Relaxed structures from a DFT study of Cr on Al's site in Al2O3 (R-3c)

They can include metastable forms and reference structures, such as a clean host or a free molecule. Learned potentials proposed many of the starting structures, and made any amorphous part.

A periodic cell (Al75CrO114, charge -1, net moment 4 μB), relaxed in r2SCAN:
190
Lattice="4.7594 10.9914 -4.332 7.1392 -9.6175 -4.332 -11.8986 -1.3739 -4.332" pbc="T T T"
O -0.735 -1.485 -11.902
O 1.648 0.114 -11.915
O -0.92 1.377 -11.916
Al -0.001 0.002 -11.071
Al 0.006 -2.747 -10.584
Al -2.378 1.376 -10.588
Al 2.378 1.374 -10.598
O 3.105 -2.863 -9.755
O 5.49 -1.26 -9.756
O 3.302 0 -9.761
O 0.728 1.263 -9.754
O 5.49 1.264 -9.758
O 3.107 2.86 -9.76
O -1.651 -5.375 -9.742
O -3.839 -4.108 -9.734
O 0.921 -4.125 -9.744
O -1.647 -2.854 -9.745
O -4.024 -1.259 -9.75
O 0.731 -1.263 -9.749
O -1.457 0.002 -9.748
O -4.023 1.265 -9.746
O -1.649 2.86 -9.747
O -3.835 4.119 -9.746
O 0.92 4.121 -9.748
O -1.653 5.386 -9.744
Al -4.766 -5.482 -8.895
Al -0.002 -5.497 -8.906
Al -2.377 -1.369 -8.902
Al 2.383 -1.371 -8.911
Al 7.136 -1.372 -8.904
Al -4.757 2.746 -8.904
Al 0.004 2.745 -8.902
Al 4.758 2.747 -8.916
Al -2.384 6.87 -8.906
Al -4.757 -8.233 -8.424
Al -2.379 -4.121 -8.421
Al 2.378 -4.122 -8.424
Al -4.763 -0.005 -8.419
Al 0.009 0.003 -8.418
Al 4.755 0.001 -8.425
Al 9.519 0.005 -8.421
Al -2.377 4.121 -8.421
Al 2.383 4.113 -8.418
Al -4.771 8.242 -8.422
O -0.924 -9.619 -7.588
O -3.109 -8.354 -7.584
O -5.493 -6.757 -7.569
O -0.729 -6.759 -7.585
O -3.302 -5.489 -7.572
O 1.459 -5.496 -7.583
O -5.492 -4.236 -7.577
O -0.727 -4.234 -7.582
O 4.023 -4.233 -7.581
O -3.101 -2.638 -7.578
O 1.647 -2.642 -7.587
O 6.411 -2.632 -7.582
O -5.65 -1.396 -7.585
O -0.92 -1.373 -7.582
O 3.846 -1.402 -7.624
O 8.593 -1.355 -7.576
O -3.107 -0.111 -7.58
O 1.655 -0.112 -7.594
O 6.407 -0.108 -7.583
O -5.474 1.491 -7.577
O -0.737 1.485 -7.591
O 4.042 1.495 -7.613
O 8.791 1.49 -7.58
O 1.451 2.741 -7.593
O 6.229 2.748 -7.588
O -3.296 2.75 -7.579
O -5.486 4.011 -7.582
O -0.731 4.012 -7.582
O 4.055 4.033 -7.627
O 8.792 4.012 -7.581
O -7.861 5.611 -7.575
O -3.11 5.605 -7.582
O 1.65 5.601 -7.583
O -5.679 6.865 -7.568
O -0.926 6.866 -7.583
O -3.113 8.131 -7.585
Al -7.14 -6.869 -6.738
Al -2.381 -6.869 -6.74
Al 2.381 -6.869 -6.742
Al -4.752 -2.753 -6.741
Al 0 -2.749 -6.736
Al 4.76 -2.746 -6.745
Al 9.521 -2.723 -6.738
Al -7.133 1.385 -6.738
Al -2.376 1.372 -6.737
Al 2.405 1.376 -6.696
Al 7.14 1.375 -6.737
Al -4.758 5.493 -6.739
Al -0.002 5.494 -6.736
Al 4.757 5.496 -6.745
Al -2.381 9.618 -6.744
Al 2.377 -9.613 -6.258
Al -4.762 -5.499 -6.252
Al -0.001 -5.498 -6.257
Al 4.757 -5.49 -6.257
Al -7.127 -1.368 -6.26
Al -2.377 -1.375 -6.252
Al 2.383 -1.38 -6.274
Al 7.136 -1.37 -6.253
Al -4.754 2.747 -6.257
Al 0.005 2.744 -6.256
Al -9.544 2.777 -6.26
Al 4.773 2.76 -6.279
Al -2.381 6.87 -6.257
Al 2.377 6.865 -6.252
Al 7.135 6.858 -6.258
O 3.187 0.057 -5.535
O 3.134 2.732 -5.537
O 3.113 -8.132 -5.415
O 0.928 -6.873 -5.427
O 5.676 -6.865 -5.413
O -1.654 -5.607 -5.423
O 3.109 -5.608 -5.416
O 7.853 -5.584 -5.375
O -8.793 -4.021 -5.415
O -4.034 -4.014 -5.414
O 0.726 -4.02 -5.415
O 5.485 -4.008 -5.413
O -1.463 -2.759 -5.422
O 3.298 -2.758 -5.422
O -6.218 -2.75 -5.414
O -8.795 -1.492 -5.42
O -4.026 -1.489 -5.409
O 0.724 -1.501 -5.424
O 5.494 -1.49 -5.415
O -6.395 0.113 -5.39
O -1.652 0.108 -5.413
O -8.599 1.382 -5.422
O -3.834 1.374 -5.413
O 0.886 1.36 -5.438
O 5.693 1.381 -5.421
O -6.405 2.64 -5.415
O -1.652 2.64 -5.415
O -4.029 4.232 -5.415
O 0.721 4.245 -5.421
O 5.502 4.239 -5.424
O -1.463 5.5 -5.415
O 3.305 5.504 -5.417
O 0.722 6.766 -5.422
O 5.488 6.755 -5.412
O 3.097 8.348 -5.403
O 0.916 9.62 -5.415
Al 4.763 -8.242 -4.574
Al -2.382 -4.127 -4.572
Al 2.376 -4.124 -4.573
Al -9.52 0.002 -4.592
Al -4.753 0 -4.569
Al 0.01 -0.013 -4.561
Al 4.743 0.011 -4.585
Al -2.377 4.125 -4.572
Al 2.384 4.104 -4.581
Al 4.751 8.231 -4.561
Al 2.383 -6.872 -4.094
Al -4.765 -2.751 -4.091
Al -0.008 -2.747 -4.085
Al 4.754 -2.742 -4.095
Al -7.137 1.37 -4.095
Al -2.372 1.372 -4.089
Al 0.013 5.499 -4.084
Al 4.757 5.492 -4.095
Cr 2.365 1.369 -4.003
O -0.927 -4.124 -3.25
O -0.796 -1.299 -3.255
O 4.023 -1.268 -3.253
O 3.845 4.127 -3.253
O 1.657 5.461 -3.254
O 1.655 -5.395 -3.25
O 3.84 -4.124 -3.25
O -3.123 -2.871 -3.246
O 1.645 -2.894 -3.244
O -5.487 -1.266 -3.248
O 1.338 -0.184 -3.201
O -3.308 0.002 -3.246
O 4.152 1.248 -3.206
O -5.487 1.266 -3.246
O -0.732 1.262 -3.244
O -3.11 2.858 -3.25
O 1.576 3.053 -3.205
O -0.941 4.138 -3.244
Al -2.401 -1.385 -2.406
Al 2.373 -1.405 -2.403
Al -0.01 2.76 -2.406
Al -0.004 -0.033 -1.921
O -1.655 -0.116 -1.077
O 0.727 1.486 -1.093
O 0.908 -1.4 -1.038
